Relaxed structures from a DFT study of the aqueous cleavage of the Ge-Ge bond of Ge(GeH3)F2-GeH3 (a cluster model of germanium) by water; 3 further explicit waters

They can include metastable forms and fragments. Learned potentials proposed many of the starting structures.

The reactants' complex (2 F, 3 Ge, 14 H and 4 O atoms, singlet), relaxed in B3LYP-D4 in a continuum of water:
23
pbc="F F F"
F -0.981 -1.228 1.507
Ge -1.905 -0.37 0.198
F -1.266 -1.343 -1.197
Ge -0.895 1.864 0.001
Ge -4.24 -1.074 0.486
O 2.823 1.309 0.972
O 1.57 -1.513 -1.384
O 1.837 -1.254 1.359
O 2.821 0.898 -1.754
H 0.097 1.83 -1.167
H -2.033 2.861 -0.261
H -0.193 2.167 1.332
H -4.254 -2.609 0.539
H -5.035 -0.545 -0.717
H -4.745 -0.46 1.799
H 2.152 -0.319 1.319
H 2.132 1.963 1.158
H 1.703 -1.512 -0.404
H 0.602 -1.451 -1.484
H 0.883 -1.197 1.55
H 2.856 1.249 -0.015
H 2.369 0.017 -1.721
H 3.702 0.718 -2.117

The products' complex (2 F, 3 Ge, 14 H and 4 O atoms, singlet), relaxed in B3LYP-D4 in a continuum of water:
23
pbc="F F F"
F 2.038 -3.504 0.153
Ge 1.515 -1.805 -0.006
F 2.31 -1.183 1.465
Ge 2.247 -0.751 -2.091
Ge 0.401 2.419 -0.253
O -0.188 -1.899 0.483
O -2.806 0.901 1.069
O -1.05 -0.464 2.69
O -1.878 -0.54 -1.069
H 3.264 -1.717 -2.705
H 2.857 0.591 -1.685
H 0.977 -0.603 -2.932
H -0.723 3.231 0.417
H 1.647 3.309 -0.416
H -0.067 1.94 -1.637
H -0.799 -1.416 -0.152
H -2.207 0.47 1.727
H -2.509 1.824 1.029
H 0.748 1.205 0.621
H -0.683 -1.045 1.984
H -1.475 -1.067 3.319
H -1.364 0.049 -1.643
H -2.253 0.053 -0.368

An intermediate (2 F, 3 Ge, 14 H and 4 O atoms, singlet), relaxed in B3LYP-D4 in a continuum of water:
23
pbc="F F F"
F 1.658 0.033 0.215
Ge 0.403 -1.217 -0.123
F 1.029 -1.414 -1.873
Ge 1.088 -3.315 0.927
Ge -1.823 -0.314 -0.61
O 0.634 2.915 -0.652
O -0.109 -0.514 2.223
O 0.713 1.18 -2.838
O -0.044 2.19 1.926
H 1.447 -4.335 -0.167
H 2.31 -3.022 1.813
H -0.083 -3.829 1.779
H -2.82 -1.063 0.29
H -2.138 -0.584 -2.091
H -1.863 1.19 -0.313
H 0.63 2.271 -1.4
H 0.117 3.67 -0.97
H -0.994 -0.781 2.513
H -0.136 0.478 2.161
H -0.139 1.188 -3.3
H 0.858 0.241 -2.604
H 0.158 2.419 0.985
H -0.896 2.613 2.108

An intermediate (2 F, 3 Ge, 14 H and 4 O atoms, singlet), relaxed in B3LYP-D4 in a continuum of water:
23
pbc="F F F"
F 2.997 0.513 -2.262
Ge 1.496 0.58 -1.312
F 2.259 0.891 0.284
Ge -0.117 2.311 -1.957
Ge -2.468 -0.904 -0.42
O 1.083 -1.154 -1.197
O -0.647 -0.833 2.201
O 0.43 1.517 2.302
O 1.314 -2.256 1.327
H -1.037 2.441 -0.744
H -0.809 1.763 -3.205
H 0.734 3.555 -2.222
H -1.575 -1.299 -1.695
H -3.603 -1.982 -0.706
H -3.195 0.317 -1.128
H 0.836 1.719 3.16
H 1.321 -1.951 0.388
H -0.25 0.106 2.279
H -1.316 -0.816 1.382
H 0.121 -1.292 -1.348
H 1.175 1.426 1.676
H 1.126 -3.207 1.292
H 0.124 -1.445 1.904

An intermediate (2 F, 3 Ge, 14 H and 4 O atoms, singlet), relaxed in B3LYP-D4 in a continuum of water:
23
pbc="F F F"
F 1.834 0.007 0.608
Ge 0.433 -1.372 0.194
F -0.883 -2.634 -0.461
Ge 2.094 -3.077 0.736
Ge -1.206 -0.268 1.632
O 0.515 -0.7 -1.544
O -0.085 1.743 -1.778
O -2.639 1.971 -1.334
O 1.311 2.517 0.214
H 1.508 -4.498 0.625
H 3.288 -2.947 -0.232
H 2.602 -2.855 2.174
H -1.465 -1.141 2.878
H -0.733 1.124 2.092
H -2.54 -0.119 0.869
H -0.062 -1.248 -2.101
H -2.917 2.881 -1.139
H 0.43 2.16 -0.988
H 0.136 0.723 -1.721
H -2.869 1.462 -0.537
H -1.077 1.853 -1.594
H 0.766 2.837 0.949
H 1.557 1.581 0.458

A reactant or product on its own (2 F, 2 Ge, 4 H and 1 O atoms, singlet), relaxed in B3LYP-D4 in a continuum of water:
9
pbc="F F F"
O 1.326 1.806 -0.366
Ge -0.164 0.902 0.01
F -1.287 1.692 -1.122
F -0.738 1.671 1.516
Ge -0.301 -1.542 0.032
H 2.131 1.296 -0.172
H 0.726 -1.995 1.072
H -1.746 -1.86 0.423
H 0.052 -1.972 -1.394
